Relaxed structures: amorphous Ni70Ta19Cu11

A learned potential made each cell by melting and quenching, and DFT then relaxed it at 0 K.

A cell of the glass, with its volume free (11 Cu, 70 Ni and 19 Ta atoms), relaxed in r2SCAN:
100
Lattice="10.625 0 0 0 10.625 0 0 0 10.625" pbc="T T T"
Ni 0.887 1.179 0.137
Ta 1.91 3.655 0.079
Ni 5.942 8.816 0.259
Ni 3.957 5.228 0.387
Ni 3.571 7.756 0.475
Ni 8.663 4.7 0.711
Cu 6.258 4.461 0.837
Ni 1.665 6.246 0.79
Ta 10.249 9.717 0.989
Ni 5.23 0.609 1.068
Ta 2.765 10.22 1.065
Ni 7.525 10.398 1.193
Ta 7.561 2.244 1.372
Ni 5.487 6.79 1.439
Ni 4.367 2.956 1.471
Ni 0.249 4.471 1.606
Cu 8.034 8.232 1.915
Ni 1.537 8.279 1.949
Ni 10.137 1.823 1.953
Ni 2.201 2.031 2.003
Ni 9.794 6.536 2.039
Ni 4.634 9.043 2.141
Ni 2.605 4.556 2.381
Ni 7.461 5.883 2.597
Ni 9.056 3.826 2.809
Ni 3.449 7.006 2.936
Ni 1.129 10.597 2.859
Ni 9.037 10.389 3.002
Ni 3.909 0.557 3.085
Ta 4.992 4.926 3.104
Ni 5.852 2.137 3.298
Ta 6.434 10.358 3.353
Ni 6.068 7.719 3.54
Cu 10.382 8.544 3.451
Ta 1.147 6.255 3.556
Ni 8.355 1.781 3.799
Ni 3.57 2.821 3.818
Ta 0.776 3.193 3.754
Ni 7.217 3.947 4.131
Ni 9.3 5.721 4.243
Cu 8.284 8.094 4.292
Ni 4.246 9.081 4.402
Ni 10.5 0.943 4.604
Cu 2.316 1.057 4.806
Ni 2.913 4.848 4.85
Ta 1.83 9.042 4.92
Ni 4.487 6.756 5.054
Ta 6.867 6.082 5.245
Ni 9.266 3.524 5.311
Ni 5.218 3.67 5.303
Ni 8.148 10.343 5.268
Ni 4.7 1.044 5.378
Ni 10.607 7.338 5.582
Ni 0.572 4.996 5.682
Ta 6.952 1.815 5.777
Ni 10.169 9.582 5.945
Ta 6.106 9.078 6.056
Ni 0.872 2.55 6.165
Ni 2.342 6.696 6.216
Ni 3.193 2.95 6.371
Ni 3.618 9.892 6.548
Ni 9.267 1.518 6.553
Ni 8.962 5.716 6.625
Ni 8.342 8.15 6.641
Ni 1.287 0.279 6.776
Ni 7.186 4.094 6.873
Ta 4.506 5.155 7.096
Ni 4.397 7.659 7.306
Ni 5.711 0.302 7.616
Ni 5.359 2.648 7.591
Ni 1.924 4.586 7.61
Ta 10.107 3.75 7.713
Ni 6.751 6.444 7.704
Ni 2.007 8.557 7.657
Ni 3.533 1.174 7.813
Cu 0.435 6.561 7.76
Ni 8.136 10.439 7.84
Ta 10.334 9.194 8.367
Ni 6.551 8.648 8.503
Cu 10.336 1.142 8.556
Ni 1.668 2.418 8.566
Cu 8.924 7.065 8.594
Ta 7.685 2.238 8.709
Ni 3.712 3.729 9.035
Ni 8.325 4.753 8.998
Ni 6.002 4.554 9.058
Ta 2.669 6.444 9.089
Ta 4.212 9.379 9.101
Cu 1.886 10.599 9.051
Ni 5.107 6.859 9.487
Ni 6.632 0.236 9.742
Cu 0.036 5.308 9.817
Ni 8.36 9.055 9.999
Ni 5.666 2.446 10.126
Ni 1.563 8.516 10.1
Cu 3.469 1.518 10.175
Ni 9.887 3.029 10.177
Ni 9.003 0.835 10.396
Ta 7.414 6.675 10.546
Ni 10.139 7.479 10.591

A cell of the glass, with its volume free (11 Cu, 70 Ni and 19 Ta atoms), relaxed in r2SCAN:
100
Lattice="10.6304 0 0 0 10.6304 0 0 0 10.6304" pbc="T T T"
Ni 2.823 7.939 0.042
Cu 0.834 3.525 0.198
Ta 3.834 0.353 0.341
Ni 1.804 5.758 0.267
Ni 7.345 8.745 0.259
Ni 9.69 9.502 0.37
Ni 1.458 10.022 0.358
Ta 9.901 5.484 0.724
Ni 9.14 2.665 0.76
Ni 4.305 3.045 0.814
Ta 6.661 2.392 0.854
Ni 2.052 1.751 1.121
Ni 5.868 4.997 1.179
Ni 7.72 6.489 1.275
Ni 8.037 0.263 1.516
Cu 5.511 7.356 1.592
Cu 5.789 10.029 1.76
Ni 2.486 3.889 2.011
Cu 3.381 6.234 2.017
Ni 3.68 8.809 2.036
Ta 10.493 0.668 2.13
Ta 1.153 8.1 2.063
Ni 7.946 4.278 2.158
Ta 8.634 8.467 2.341
Ni 1.015 5.579 2.486
Ni 10.416 3.411 2.59
Ni 2.319 10.584 2.709
Ta 4.234 1.695 2.927
Ni 4.761 4.248 3.032
Ni 8.432 2.072 3.052
Ni 9.479 6.27 3.192
Ni 6.516 0.769 3.534
Ni 6.633 5.996 3.484
Ni 1.694 2.181 3.577
Cu 6.284 8.5 3.553
Ni 4.336 7.154 4.026
Ni 4.571 10.003 3.987
Ni 8.722 10.363 3.954
Ni 10.314 8.495 4.15
Ni 2.546 8.745 4.202
Ni 8.815 4.196 4.341
Ta 6.568 3.236 4.379
Ta 2.785 4.913 4.389
Ni 1.298 6.826 4.439
Ni 0.573 10.573 4.492
Ni 0.471 4.477 4.611
Ni 8.088 7.865 4.838
Ta 10.045 2.067 5.007
Ni 3.929 2.859 5.06
Ta 2.822 0.495 5.273
Ni 5.031 5.082 5.445
Ni 7.777 1.242 5.531
Ni 7.516 5.566 5.675
Ni 6.703 9.686 5.671
Ni 5.292 0.99 5.757
Ta 9.822 6.432 5.803
Ni 1.621 2.786 5.88
Ni 3.202 6.927 6.209
Ta 5.8 7.32 6.156
Cu 1.237 8.659 6.157
Ni 4.105 9.216 6.272
Ta 9.335 9.668 6.394
Ni 7.973 3.362 6.59
Ni 1.229 5.72 6.693
Ni 10.263 3.863 6.813
Cu 0.94 0.642 6.994
Ni 3.012 4.262 6.97
Ta 5.401 3.233 7.203
Ni 3.312 1.884 7.339
Ni 8.027 7.5 7.369
Ni 9.35 1.497 7.55
Ta 6.973 0.644 7.76
Ni 6.849 5.139 7.799
Ni 4.576 5.65 7.9
Ni 10.454 7.694 7.928
Ni 9.04 5.473 8.132
Ni 6.232 8.928 8.091
Ni 1.185 2.822 8.273
Ni 4.233 7.877 8.325
Cu 4.401 10.499 8.279
Ni 2.368 6.52 8.624
Ta 2.136 9.073 8.558
Ni 8.412 9.403 8.767
Ni 10.602 10.078 8.792
Ni 7.323 2.75 8.917
Cu 0.543 5.157 8.948
Ni 2.312 0.891 9.181
Ni 9.6 3.358 9.161
Ni 4.953 1.934 9.331
Ta 3.092 3.892 9.45
Ni 5.539 4.212 9.621
Ta 6.482 6.727 9.579
Ni 8.918 7.203 9.813
Ni 8.575 0.861 9.867
Ni 6.338 0.122 10.133
Cu 0.186 1.384 10.115
Ni 0.539 7.739 10.208
Ni 7.842 4.628 10.301
Ni 4.204 6.122 10.298
Cu 4.988 8.788 10.346

A cell of the glass, with its volume free (11 Cu, 70 Ni and 19 Ta atoms), relaxed in r2SCAN:
100
Lattice="10.6193 0 0 0 10.6193 0 0 0 10.6193" pbc="T T T"
Cu 5.789 2.64 0.046
Ni 8.292 3.659 0.049
Ni 1.295 0.802 0.088
Ni 9.767 10.19 0.077
Ni 7.535 9.22 0.312
Ta 3.433 9.859 0.323
Ni 5.352 8.34 0.508
Ni 7.757 6.426 0.635
Ta 3.2 2.329 0.71
Ta 10.117 5.22 0.688
Ni 0.997 7.13 0.881
Ni 5.749 0.326 0.969
Ni 4.015 4.649 1.103
Ni 0.849 3.016 1.283
Cu 6.524 4.532 1.356
Cu 0.959 9.612 1.559
Ni 7.46 2.095 1.713
Ta 9.414 8.126 1.707
Ni 9.888 1.301 1.829
Ta 3.266 7.086 1.933
Ni 1.692 5.062 2.228
Ni 5.093 2.87 2.346
Ni 5.62 6.446 2.31
Ni 9.203 3.728 2.383
Ni 7.128 8.12 2.363
Ni 8.108 10.388 2.378
Ni 3.962 0.798 2.584
Ni 1.576 0.987 2.604
Cu 5.171 9.289 2.69
Ni 2.771 2.972 3.046
Ni 7.986 5.89 2.976
Ni 2.8 9.41 2.979
Ni 0.8 8.052 3.262
Ni 4.025 4.948 3.42
Cu 10.33 5.923 3.374
Cu 6.13 1.096 3.536
Ni 6.999 3.616 3.545
Ni 8.596 1.819 3.792
Ta 10.365 10.384 3.934
Ta 0.367 2.763 4.007
Ni 8.854 8.419 4.045
Ni 4.306 7.347 4.129
Ni 2.129 6.344 4.219
Ni 8.972 4.306 4.701
Ni 6.567 7.95 4.665
Ni 4.902 3.016 4.783
Ta 6.11 5.47 4.817
Ta 2.767 0.692 4.891
Ni 4.699 9.672 4.939
Cu 7.562 10.441 4.853
Ni 2.422 8.604 5.173
Ni 2.602 3.405 5.305
Ni 0.762 4.824 5.271
Ni 8.436 6.535 5.348
Ta 0.081 7.727 5.649
Ni 3.761 5.335 5.749
Ni 9.588 1.202 5.855
Ta 7.406 2.707 5.907
Cu 5.566 0.98 5.976
Ni 0.895 10.19 6.232
Ni 4.337 7.726 6.403
Ni 9.076 9.538 6.37
Ni 1.274 1.893 6.608
Ni 1.991 6.551 6.624
Cu 10.052 3.364 6.676
Ni 7.93 4.85 6.93
Ta 6.551 9.032 6.898
Ni 5.442 4.152 6.964
Ni 10.201 5.653 7.036
Ni 6.268 6.527 7.148
Ta 3.626 2.312 7.278
Ni 7.654 0.695 7.415
Ni 4.284 10.269 7.374
Ni 8.665 7.406 7.513
Ni 1.939 4.351 7.575
Ta 2.494 8.71 7.75
Ni 10.541 8.775 8.005
Ta 10.231 0.703 8.243
Ta 3.89 5.91 8.224
Ni 6.05 2.189 8.274
Ni 8.501 2.882 8.387
Ni 2.133 0.361 8.451
Ni 8.394 9.507 8.747
Ni 4.815 8.183 8.75
Ta 0.862 6.532 8.936
Ni 0.015 4.09 9.048
Ta 6.595 4.647 9.118
Ni 8.834 5.6 9.087
Ni 1.814 2.595 9.204
Cu 5.978 10.217 9.198
Ni 4.14 3.712 9.283
Cu 7.015 7.477 9.278
Ni 4.207 1.133 9.467
Ni 9.527 7.711 9.938
Ni 1.202 9.039 9.921
Ta 7.848 1.065 10.136
Ni 2.991 7.39 10.088
Ni 10.052 2.16 10.197
Ni 2.05 4.868 10.343
Ni 5.148 6.155 10.4

A cell of the glass, with its volume free (11 Cu, 70 Ni and 19 Ta atoms), relaxed in r2SCAN:
100
Lattice="10.628 0 0 0 10.628 0 0 0 10.628" pbc="T T T"
Ni 0.051 5.052 0.06
Ni 5.695 6.255 0.147
Ni 1.203 2.963 0.195
Ni 6.854 3.934 0.279
Ta 3.336 7.148 0.683
Cu 10.549 1.032 0.787
Ni 3.626 2.634 0.853
Ni 5.454 8.563 0.962
Ni 5.907 1.764 1.093
Cu 0.836 6.984 1.133
Ni 1.883 9.465 1.296
Ta 4.207 10.614 1.299
Ni 4.388 4.812 1.381
Ta 9.929 9.259 1.446
Ni 8.235 2.217 1.623
Cu 8.797 4.747 1.573
Ni 7.444 10.296 1.679
Ta 7.529 7.582 1.778
Ni 1.927 4.625 1.852
Ni 10.465 3.156 2.107
Ni 6.631 5.363 2.102
Ta 1.871 1.855 2.362
Ni 4.979 6.853 2.604
Ni 6.212 3.267 2.928
Ni 0.022 5.487 2.93
Ni 3.566 8.671 2.886
Ni 9.559 0.678 3.004
Ni 1.195 8.204 3.097
Ni 4.454 1.382 3.164
Ni 3.641 3.689 3.249
Cu 9.547 7.449 3.331
Ni 5.8 9.433 3.368
Ni 2.216 10.464 3.543
Ta 6.969 1.122 3.726
Ta 2.752 6.257 3.698
Cu 8.137 5.299 3.845
Cu 8.244 9.404 3.852
Ni 9.183 3.055 4.021
Ni 6.837 7.299 4.136
Ta 1.047 3.906 4.413
Ta 5.508 5.109 4.525
Ni 0.418 1.545 4.657
Ni 2.826 2.063 4.777
Ta 0.074 9.537 4.845
Ni 4.619 7.66 4.886
Ni 5.123 2.558 5.046
Ni 0.635 6.825 5.014
Ni 2.462 8.567 5.095
Ta 4.36 10.359 5.297
Ni 8.76 0.987 5.436
Ni 7.371 3.387 5.408
Ni 3.315 4.383 5.538
Cu 8.676 7.427 5.529
Cu 9.55 5.199 5.598
Ni 6.799 10.138 5.71
Ni 2.035 0.215 5.86
Cu 7.328 5.646 6.443
Ni 2.624 6.601 6.419
Cu 6.428 8.043 6.54
Ni 8.971 9.42 6.579
Ni 0.938 4.988 6.652
Ni 1.571 2.556 6.81
Ta 9.762 2.951 6.761
Ni 4.906 6.217 6.802
Ni 0.039 0.507 6.926
Ta 6.5 1.599 6.988
Ni 5.463 3.971 6.964
Ni 3.997 1.951 7.085
Ni 10.342 7.257 7.189
Ni 3.832 8.434 7.236
Ni 1.387 8.812 7.167
Ni 3.056 4.532 7.808
Ni 5.068 10.352 7.818
Ni 7.641 3.616 8.05
Ni 8.722 1.262 8.115
Ta 2.483 0.155 8.192
Ni 8.199 7.551 8.184
Ni 7.396 9.92 8.204
Cu 9.396 5.347 8.333
Ni 6.449 5.581 8.646
Ni 0.711 3.908 8.675
Ta 1.38 6.457 8.784
Ta 9.971 9.608 8.816
Ni 2.63 2.567 9.038
Ni 3.904 6.475 8.976
Ta 5.823 8.095 9.046
Ni 0.347 1.481 9.061
Ta 4.878 3.791 9.435
Ni 6.847 1.9 9.512
Ni 4.476 1.245 9.589
Ni 1.453 8.767 9.764
Ni 3.772 9.289 9.807
Ta 9.19 3.098 10.035
Ni 9.949 7.41 10.008
Ni 2.629 4.817 10.25
Ni 6.15 10.371 10.22
Ni 8.081 6.082 10.34
Ni 7.964 8.745 10.328
Ni 8.554 0.444 10.359
Ni 2.203 0.729 10.578

A cell of the glass, with its volume free (11 Cu, 70 Ni and 19 Ta atoms), relaxed in r2SCAN:
100
Lattice="10.6375 0 0 0 10.6375 0 0 0 10.6375" pbc="T T T"
Ni 3.125 0.946 0.1
Ni 2.68 6.277 0.241
Cu 7.322 5.738 0.361
Cu 8.569 9.652 0.498
Ni 8.009 1.528 0.658
Ni 6.209 10.312 0.728
Ni 3.299 3.462 0.762
Ta 10.046 6.767 0.792
Cu 6.996 7.999 1.04
Ta 5.426 1.881 1.097
Ni 1.116 2.094 1.154
Ni 0.11 8.931 1.219
Ni 10.012 4.313 1.465
Ni 5.556 4.419 1.512
Ni 4.935 6.981 1.489
Ni 10.043 0.486 1.613
Cu 7.729 3.748 1.739
Ni 1.993 10.279 1.65
Ni 1.209 5.732 1.996
Ta 2.393 7.893 2.184
Ni 3.139 1.511 2.391
Ni 4.523 9.427 2.356
Ni 3.564 5.326 2.473
Ni 8.397 6.002 2.613
Ni 9.506 2.469 2.707
Ta 1.866 3.622 2.911
Ni 6.837 10.063 2.922
Ta 8.801 8.594 2.999
Ni 7.069 1.881 3.063
Ni 4.541 3.245 3.195
Ni 6.521 7.666 3.372
Ni 0.476 9.416 3.442
Ni 10.582 6.985 3.526
Ta 0.822 1.16 3.646
Ni 6.089 5.316 3.593
Ni 4.964 0.849 3.668
Ni 8.966 0.302 3.809
Ni 4.141 7.221 3.862
Ni 10.25 4.603 3.962
Ni 2.866 10.209 3.967
Ni 7.987 3.826 4.223
Ni 1.957 5.666 4.313
Cu 3.149 2.095 4.837
Ni 6.854 0.594 5.033
Ni 9.802 2.432 5.049
Ta 1.915 8.045 4.974
Ta 5.169 9.285 4.979
Ta 4.143 4.967 5.149
Ta 8.408 6.38 5.134
Ni 5.537 2.678 5.262
Ni 7.658 8.958 5.277
Ni 5.935 6.879 5.545
Ni 10.022 8.437 5.482
Ni 0.94 10.318 5.618
Ta 1.175 3.67 5.909
Ni 6.641 4.651 5.933
Ni 0.25 6.152 5.884
Cu 9.268 0.232 6.162
Ni 3.815 7.497 6.387
Ni 3.131 9.882 6.379
Ta 7.696 2.298 6.525
Ni 9.202 4.374 6.526
Ni 2.072 1.381 6.836
Ni 2.335 5.68 6.938
Ta 4.737 1.068 7.019
Ni 3.564 3.37 7.031
Ni 6.95 10.408 7.194
Ni 10.263 2.18 7.437
Ni 7.044 7.76 7.369
Ni 4.862 5.662 7.549
Ta 1.144 8.11 7.62
Ni 8.969 9.003 7.555
Ni 9.504 6.664 7.671
Ni 5.873 3.404 7.817
Cu 4.936 9.011 7.847
Ni 0.478 10.527 7.866
Ta 7.344 5.417 8.14
Ni 0.392 4.372 8.159
Ni 8.414 3.152 8.654
Ni 3.362 7.224 8.742
Cu 2.711 10.221 8.717
Ni 2.771 4.584 8.944
Ta 9.031 0.498 8.995
Ni 6.762 1.452 9.044
Ta 1.675 2.256 9.085
Cu 4.323 2.587 9.343
Ni 0.874 6.397 9.301
Ni 6.983 9.467 9.318
Ni 4.915 0.244 9.429
Ni 5.87 7.27 9.407
Ni 10.26 8.755 9.501
Cu 8.288 7.477 9.578
Cu 9.403 5.014 9.741
Ta 4.774 5.22 10.078
Ni 10.064 2.545 10.191
Ni 6.675 3.553 10.166
Ni 0.71 0.169 10.253
Ni 1.831 8.476 10.319
Ni 1.122 4.338 10.607
Ta 4.254 8.812 10.566
